Relaxed structures from a DFT study of SiMe3(NEt2) adsorbed on bare RuO2(110)

They can include metastable forms and reference structures, such as a clean host or a free molecule. Learned potentials proposed many of the starting structures, and made any amorphous part.

A slab (C7H19NO72Ru36Si, net moment 7.9 μB), relaxed in vdW-DF2 with the first 36 atoms held:
136
Lattice="11.6063 0 0 -4.2956 10.7821 0 0 0 30.942" pbc="T T F"
O 0 0 5.157
O 8.956 1.797 5.157
O 6.306 3.593 5.157
O 3.655 5.391 5.157
O 1.006 7.188 5.157
O -1.644 8.985 5.157
O 2.441 0.748 6.425
Ru 4.477 0.898 6.425
Ru 10.28 0.898 6.425
O 6.514 1.049 6.425
O -0.208 2.545 6.425
Ru 1.828 2.695 6.425
Ru 7.63 2.695 6.425
O 3.865 2.846 6.425
O 8.747 4.342 6.425
Ru -0.822 4.493 6.425
Ru 4.981 4.493 6.425
O 1.214 4.642 6.425
O 6.097 6.139 6.425
Ru 2.331 6.29 6.425
Ru 8.134 6.29 6.425
O -1.436 6.44 6.425
O 3.447 7.936 6.425
Ru -0.32 8.086 6.425
Ru 5.483 8.086 6.425
O 7.519 8.237 6.425
O 0.797 9.732 6.425
Ru -2.969 9.883 6.425
Ru 2.833 9.883 6.425
O 4.869 10.034 6.425
O 0 0 7.691
O 8.956 1.797 7.691
O 6.306 3.593 7.691
O 3.655 5.391 7.691
O 1.006 7.188 7.691
O -1.644 8.985 7.691
O 4.478 0.896 8.367
O 1.826 2.695 8.369
O -0.825 4.493 8.373
O 8.135 6.287 8.373
O 5.484 8.084 8.368
O 2.832 9.883 8.367
Ru 3.153 1.796 9.616
Ru 0.496 3.598 9.624
Ru -2.146 5.39 9.632
Ru 6.813 7.184 9.621
Ru 4.157 8.985 9.615
Ru 1.507 10.781 9.619
O 2.033 0.145 9.672
O 6.923 1.65 9.673
Ru 8.956 1.795 9.7
O -0.618 1.943 9.674
O 4.272 3.446 9.668
Ru 6.305 3.593 9.699
O 8.339 3.739 9.678
O 1.621 5.244 9.67
Ru 3.656 5.389 9.697
O 5.69 5.536 9.672
O -1.028 7.042 9.674
Ru 1.005 7.187 9.699
O 3.038 7.333 9.672
O 7.927 8.838 9.67
Ru -1.646 8.985 9.701
O 0.387 9.129 9.675
O 5.277 10.635 9.669
Ru -4.296 10.781 9.699
O 4.478 0.897 10.884
O 1.829 2.693 10.88
O -0.823 4.494 10.898
O 8.138 6.294 10.897
O 5.483 8.088 10.877
O 2.832 9.883 10.884
O 8.955 1.786 11.68
O 6.3 3.59 11.678
O 3.653 5.384 11.676
O 1.004 7.182 11.676
O -1.653 8.982 11.681
O 7.309 10.777 11.68
Ru 4.475 0.893 12.803
Ru 1.828 2.689 12.795
Ru 8.124 6.284 12.833
Ru 5.477 8.085 12.792
Ru 2.829 9.88 12.803
O 8.765 4.349 12.945
Ru -0.818 4.49 12.858
O 6.096 6.164 12.946
O 2.455 0.766 12.975
Ru 10.285 0.893 13.033
O 6.496 1.022 12.969
O -0.19 2.56 12.957
Ru 7.63 2.693 13.012
O 3.846 2.816 12.977
Ru 4.976 4.492 13.036
O 1.209 4.609 12.965
Ru 2.335 6.278 13.027
O -1.455 6.416 12.968
O 3.462 7.956 12.968
Ru -0.329 8.078 13.014
O 7.489 8.215 12.97
O 0.808 9.75 12.965
Ru -2.979 9.878 13.043
O 4.85 10.005 12.977
O 6.303 3.6 14.149
O 1.011 7.175 14.133
O 0 0.001 14.176
O 8.961 1.795 14.154
O 3.656 5.387 14.176
O -1.657 8.977 14.158
H 8.01 5.55 14.896
H -0.712 4.625 14.984
H 0.697 2.555 15.457
H 8.628 7.111 15.598
H 10.067 3.272 15.778
C 7.989 6.24 15.756
H 6.953 6.564 15.889
C -0.787 4.033 15.984
H 1.416 4.053 16.087
C 0.582 3.357 16.192
H 0.228 7.154 16.164
H 7.889 2.915 16.366
N -1.258 4.883 17.058
H 0.625 2.897 17.181
C 7.677 3.532 17.241
H 6.598 3.714 17.25
Si 8.6 5.173 17.225
C -0.14 7.184 17.188
H -1.088 7.727 17.198
H 0.685 5.275 17.785
C -0.289 5.764 17.77
H 0.578 7.751 17.789
H 7.935 2.958 18.135
H -0.614 5.829 18.812
C 8.282 6.121 18.827
H 8.735 7.115 18.832
H 7.203 6.25 18.952
H 8.651 5.573 19.698

A slab (C7H19NO72Ru36Si, net moment 3.5 μB), relaxed in rev-vdW-DF2 with the first 36 atoms held:
136
Lattice="11.316 0 0 -4.1882 10.5124 0 0 0 30.168" pbc="T T F"
O 0 0 5.028
O 8.732 1.752 5.028
O 6.148 3.503 5.028
O 3.564 5.256 5.028
O 0.981 7.008 5.028
O -1.603 8.76 5.028
O 2.38 0.729 6.264
Ru 4.365 0.876 6.264
Ru 10.023 0.876 6.264
O 6.351 1.023 6.264
O -0.203 2.481 6.264
Ru 1.782 2.628 6.264
Ru 7.439 2.628 6.264
O 3.768 2.775 6.264
O 8.528 4.234 6.264
Ru -0.802 4.38 6.264
Ru 4.856 4.38 6.264
O 1.184 4.526 6.264
O 5.944 5.985 6.264
Ru 2.273 6.132 6.264
Ru 7.93 6.132 6.264
O -1.4 6.279 6.264
O 3.361 7.737 6.264
Ru -0.312 7.884 6.264
Ru 5.346 7.884 6.264
O 7.331 8.031 6.264
O 0.777 9.489 6.264
Ru -2.895 9.636 6.264
Ru 2.762 9.636 6.264
O 4.747 9.783 6.264
O 0 0 7.499
O 8.732 1.752 7.499
O 6.148 3.503 7.499
O 3.564 5.256 7.499
O 0.981 7.008 7.499
O -1.603 8.76 7.499
O 4.367 0.866 8.162
O 1.779 2.623 8.156
O -0.808 4.376 8.158
O 7.929 6.13 8.153
O 5.341 7.882 8.162
O 2.761 9.633 8.163
O 1.98 0.135 9.437
O 6.748 1.611 9.428
Ru 3.074 1.745 9.372
Ru 8.728 1.751 9.45
O -0.605 1.886 9.436
O 4.167 3.358 9.419
Ru 0.481 3.504 9.365
O 8.122 3.644 9.429
O 1.58 5.113 9.42
Ru 3.564 5.251 9.44
Ru 9.199 5.268 9.381
O 5.548 5.391 9.422
O -1.006 6.867 9.425
Ru 6.659 6.992 9.379
O 2.957 7.146 9.432
O 7.734 8.614 9.426
Ru 4.053 8.757 9.376
O 0.376 8.897 9.438
O 5.145 10.37 9.428
Ru 1.473 10.508 9.384
Ru 6.145 3.501 9.463
Ru 0.975 7.004 9.456
Ru -1.605 8.757 9.458
Ru 7.127 10.505 9.462
O 4.37 0.876 10.606
O 1.774 2.624 10.582
O -0.816 4.394 10.594
O 7.93 6.133 10.608
O 5.365 7.88 10.591
O 2.766 9.636 10.617
O 8.715 1.752 11.382
O 6.143 3.502 11.395
O 3.574 5.24 11.365
O 0.973 6.981 11.396
O -1.615 8.747 11.4
O 7.101 10.493 11.411
Ru 4.342 0.876 12.495
Ru 1.753 2.626 12.454
Ru -0.823 4.388 12.472
Ru 5.358 7.874 12.465
Ru 2.752 9.615 12.512
O 2.367 0.744 12.556
O 6.324 0.988 12.617
O -0.218 2.509 12.622
O 3.716 2.756 12.598
O 1.156 4.498 12.624
O 3.393 7.732 12.594
O 0.771 9.502 12.576
O 4.728 9.744 12.638
Ru 9.982 0.885 12.705
Ru 7.44 2.606 12.693
O 8.538 4.247 12.664
Ru 4.816 4.393 12.697
O 5.949 6.007 12.663
Ru 2.311 6.098 12.684
Ru 7.923 6.125 12.693
O -1.426 6.267 12.677
Ru -0.291 7.871 12.66
O 7.329 8.004 12.683
Ru -2.913 9.644 12.672
O 6.107 3.467 13.73
O 1.017 6.998 13.719
O -0.009 0.031 13.756
O 8.697 1.71 13.866
O 3.535 5.226 13.894
O -1.505 8.851 14.036
H 2.415 9.895 14.543
H 4.625 1.029 14.577
C 7.881 6.056 14.78
H 2.9 1.492 14.91
H 2.79 8.172 15.03
H 7.178 5.263 15.076
C 3.729 0.851 15.235
H 8.886 5.819 15.164
H 7.549 7.027 15.176
C 2.706 9.207 15.381
Si -1.015 9.575 15.477
H 3.684 9.566 15.734
H -0.642 6.898 15.98
H -3.386 10.017 16.037
H 4.089 1.27 16.191
H 1.088 6.775 16.229
N 0.334 8.744 16.163
C 1.628 9.342 16.47
C 0.193 7.335 16.552
C -2.536 9.552 16.559
H 1.511 10.407 16.724
H -2.82 8.519 16.811
H 2.027 8.864 17.382
H -2.357 10.096 17.499
C -0.051 7.133 18.048
H -0.126 6.059 18.281
H -0.983 7.621 18.366
H 0.771 7.546 18.653

A slab (C7H19NO72Ru36Si, net moment 6.9 μB), relaxed in vdW-DF2 with the first 36 atoms held:
136
Lattice="11.6063 0 0 -4.2956 10.7821 0 0 0 30.942" pbc="T T F"
O 0 0 5.157
O 8.956 1.797 5.157
O 6.306 3.593 5.157
O 3.655 5.391 5.157
O 1.006 7.188 5.157
O -1.644 8.985 5.157
O 2.441 0.748 6.425
Ru 4.477 0.898 6.425
Ru 10.28 0.898 6.425
O 6.514 1.049 6.425
O -0.208 2.545 6.425
Ru 1.828 2.695 6.425
Ru 7.63 2.695 6.425
O 3.865 2.846 6.425
O 8.747 4.342 6.425
Ru -0.822 4.493 6.425
Ru 4.981 4.493 6.425
O 1.214 4.642 6.425
O 6.097 6.139 6.425
Ru 2.331 6.29 6.425
Ru 8.134 6.29 6.425
O -1.436 6.44 6.425
O 3.447 7.936 6.425
Ru -0.32 8.086 6.425
Ru 5.483 8.086 6.425
O 7.519 8.237 6.425
O 0.797 9.732 6.425
Ru -2.969 9.883 6.425
Ru 2.833 9.883 6.425
O 4.869 10.034 6.425
O 0 0 7.691
O 8.956 1.797 7.691
O 6.306 3.593 7.691
O 3.655 5.391 7.691
O 1.006 7.188 7.691
O -1.644 8.985 7.691
O 4.478 0.892 8.369
O 1.823 2.691 8.366
O -0.825 4.49 8.368
O 8.131 6.287 8.363
O 5.479 8.086 8.371
O 2.833 9.878 8.371
Ru 3.151 1.793 9.615
Ru 0.494 3.596 9.61
Ru 9.433 5.406 9.629
Ru 6.832 7.17 9.629
Ru 4.16 8.981 9.619
Ru 1.511 10.777 9.624
O 2.033 0.142 9.683
O 6.922 1.648 9.669
Ru 8.954 1.796 9.701
O -0.62 1.94 9.678
O 4.27 3.444 9.664
Ru 6.304 3.591 9.698
O 8.334 3.741 9.672
O 1.62 5.242 9.666
Ru 3.656 5.387 9.694
O 5.693 5.533 9.668
O -1.036 7.043 9.67
Ru 1 7.185 9.695
O 3.037 7.331 9.677
O 7.931 8.832 9.671
Ru -1.646 8.983 9.712
O 0.387 9.129 9.683
O 5.276 10.633 9.671
Ru 7.309 10.776 9.701
O 4.483 0.899 10.878
O 1.821 2.695 10.871
O -0.838 4.507 10.879
O 8.136 6.293 10.881
O 5.503 8.079 10.879
O 2.839 9.884 10.895
O 8.943 1.793 11.679
O 6.299 3.588 11.678
O 3.66 5.378 11.669
O 0.996 7.16 11.679
O -1.657 8.969 11.703
O 7.283 10.763 11.692
Ru 4.456 0.891 12.797
Ru 1.803 2.691 12.788
Ru -0.844 4.496 12.794
Ru 5.492 8.072 12.793
Ru 2.823 9.862 12.827
O 2.429 0.755 12.895
O 3.473 7.937 12.942
O 0.79 9.738 12.908
Ru 10.257 0.893 13.043
O 6.48 1.01 12.964
O -0.214 2.571 12.959
Ru 7.615 2.678 13.028
O 3.821 2.812 12.952
O 8.754 4.356 13.014
Ru 4.968 4.479 13.033
O 1.18 4.61 12.966
O 6.107 6.157 13.015
Ru 2.343 6.267 13.019
O -1.458 6.429 13.031
Ru -0.295 8.069 12.992
O 7.518 8.216 13.035
Ru -2.998 9.897 13.001
O 4.852 9.987 12.983
Ru 8.127 6.283 13.062
O -0.009 0.041 14.146
O 6.27 3.555 14.15
O 1.042 7.176 14.104
O 8.929 1.763 14.167
O 3.635 5.361 14.171
O -1.555 9.069 14.402
H 2.362 9.905 15.064
H 4.432 0.969 15.181
C 8.057 6.196 15.193
H 2.711 1.324 15.472
H 7.481 5.309 15.457
H 9.075 6.123 15.577
H 7.571 7.099 15.563
H 2.795 8.305 15.725
C 3.564 0.747 15.831
Si -1.18 9.688 15.94
C 2.623 9.348 15.983
H -0.678 6.968 16.376
H 3.546 9.786 16.373
H -3.598 9.934 16.452
N 0.189 8.868 16.643
H 1.033 6.928 16.702
H 3.842 1.149 16.81
C 0.101 7.425 16.991
C -2.742 9.494 16.971
C 1.469 9.512 17.006
H -2.969 8.444 17.166
H 1.311 10.576 17.185
H -2.625 9.998 17.935
H 1.814 9.092 17.958
C -0.2 7.161 18.481
H -0.23 6.085 18.671
H -1.164 7.587 18.766
H 0.567 7.594 19.127
